Relaxed crystal structures

Gd3InS6 (Pnnm), relaxed in r2SCAN:
{"group": "Pnnm", "cell": {"a": 13.612, "b": 16.549, "c": 3.884}, "sites": [["Gd", "4g", 0.2481, 0.1067, 0], ["Gd", "4g", 0.311, 0.8541, 0], ["Gd", "4g", 0.4601, 0.2763, 0], ["In", "2a", 0, 0, 0], ["In", "2c", 0, 0.5, 0], ["S", "4g", 0.1114, 0.2536, 0], ["S", "4g", 0.1122, 0.8837, 0], ["S", "4g", 0.1822, 0.7129, 0], ["S", "4g", 0.1909, 0.4797, 0], ["S", "4g", 0.4048, 0.585, 0], ["S", "4g", 0.4799, 0.1041, 0]]}

GdScS3 (Pnma), relaxed in r2SCAN:
{"group": "Pnma", "cell": {"a": 7.056, "b": 9.524, "c": 6.419}, "sites": [["Gd", "4c", 0.0994, 0.25, 0.961], ["Sc", "4b", 0, 0, 0.5], ["S", "4c", 0.4549, 0.25, 0.1395], ["S", "8d", 0.3145, 0.0681, 0.6769]]}

GdSc3S6 (P63/m), relaxed in r2SCAN:
{"group": "P6_3/m", "cell": {"a": 11.872, "c": 3.776}, "sites": [["Gd", "2d", "2/3", "1/3", 0.25], ["Sc", "6h", 0.3527, 0.0063, 0.25], ["S", "6h", 0.3319, 0.209, 0.25], ["S", "6h", 0.5355, 0.134, 0.75]]}

Ca3Gd10Zr3S24 (P2/m), relaxed in r2SCAN:
{"group": "P2/m", "cell": {"a": 13.368, "b": 3.947, "c": 20.401, "beta": 107.98}, "sites": [["Zr", "1a", 0, 0, 0], ["Zr", "2m", 0.2143, 0, 0.849], ["Ca", "1h", 0.5, 0.5, 0.5], ["Ca", "2m", 0.507, 0, 0.3283], ["Gd", "2m", 0.2476, 0, 0.1534], ["Gd", "2n", 0.2321, 0.5, 0.3259], ["Gd", "2m", 0.2256, 0, 0.4989], ["Gd", "2n", 0.2187, 0.5, 0.6725], ["Gd", "2n", 0.5142, 0.5, 0.1489], ["S", "2n", 0.12, 0.5, 0.0703], ["S", "2m", 0.141, 0, 0.2444], ["S", "2n", 0.1303, 0.5, 0.4183], ["S", "2m", 0.1239, 0, 0.5913], ["S", "2n", 0.123, 0.5, 0.7687], ["S", "2m", 0.1017, 0, 0.9182], ["S", "2m", 0.3908, 0, 0.0866], ["S", "2n", 0.378, 0.5, 0.2412], ["S", "2m", 0.3737, 0, 0.4141], ["S", "2n", 0.3674, 0.5, 0.5865], ["S", "2m", 0.36, 0, 0.7566], ["S", "2n", 0.335, 0.5, 0.9107]]}

GdSc3S6 (P21/m), relaxed in r2SCAN:
{"group": "P2_1/m", "cell": {"a": 10.645, "b": 3.776, "c": 10.824, "beta": 109.53}, "sites": [["Gd", "2e", 0.0502, 0.25, 0.1983], ["Sc", "2e", 0.161, 0.25, 0.5886], ["Sc", "2e", 0.4429, 0.25, 0.3351], ["Sc", "2e", 0.6811, 0.25, 0.9988], ["S", "2e", 0.1195, 0.25, 0.9649], ["S", "2e", 0.3922, 0.25, 0.5581], ["S", "2e", 0.4747, 0.25, 0.1126], ["S", "2e", 0.7309, 0.25, 0.7688], ["S", "2e", 0.7985, 0.25, 0.2504], ["S", "2e", 0.9197, 0.25, 0.59]]}

CaGd2ThS6 (Pmn21), relaxed in r2SCAN:
{"group": "Pmn2_1", "cell": {"a": 3.985, "b": 7.437, "c": 15.302}, "sites": [["Gd", "2a", 0, 0.5219, 0.5428], ["Ca", "2a", 0, 0.0261, 0.9565], ["Th", "2a", 0, 0.8949, 0.2054], ["Gd", "2a", 0, 0.3996, 0.3022], ["S", "2a", 0, 0.7547, 0.3853], ["S", "2a", 0, 0.2628, 0.1128], ["S", "2a", 0, 0.6206, 0.936], ["S", "2a", 0, 0.1245, 0.5705], ["S", "2a", 0, 0.8927, 0.7819], ["S", "2a", 0, 0.4017, 0.719]]}

GdScS3 (Pnma), relaxed in r2SCAN:
{"group": "Pnma", "cell": {"a": 7.954, "b": 3.757, "c": 13.948}, "sites": [["Gd", "4c", 0.3649, 0.25, 0.7999], ["Sc", "4c", 0.1897, 0.25, 0.04], ["S", "4c", 0.3434, 0.25, 0.2044], ["S", "4c", 0.159, 0.25, 0.4484], ["S", "4c", -0.0074, 0.25, 0.8902]]}

SrGdScZrS6 (Pmc21), relaxed in r2SCAN:
{"group": "Pmc2_1", "cell": {"a": 3.805, "b": 14.07, "c": 8.216}, "sites": [["Gd", "2a", 0, 0.5481, 0.39], ["Sr", "2b", 0.5, 0.94, 0.6279], ["Zr", "2a", 0, 0.7914, 0.2017], ["Sc", "2b", 0.5, 0.7025, 0.8279], ["S", "2a", 0, 0.9464, 0.3403], ["S", "2a", 0, 0.2217, 0.178], ["S", "2a", 0, 0.6356, 0.0165], ["S", "2b", 0.5, 0.5405, 0.6809], ["S", "2b", 0.5, 0.3003, 0.8537], ["S", "2b", 0.5, 0.8501, 1.0195]]}
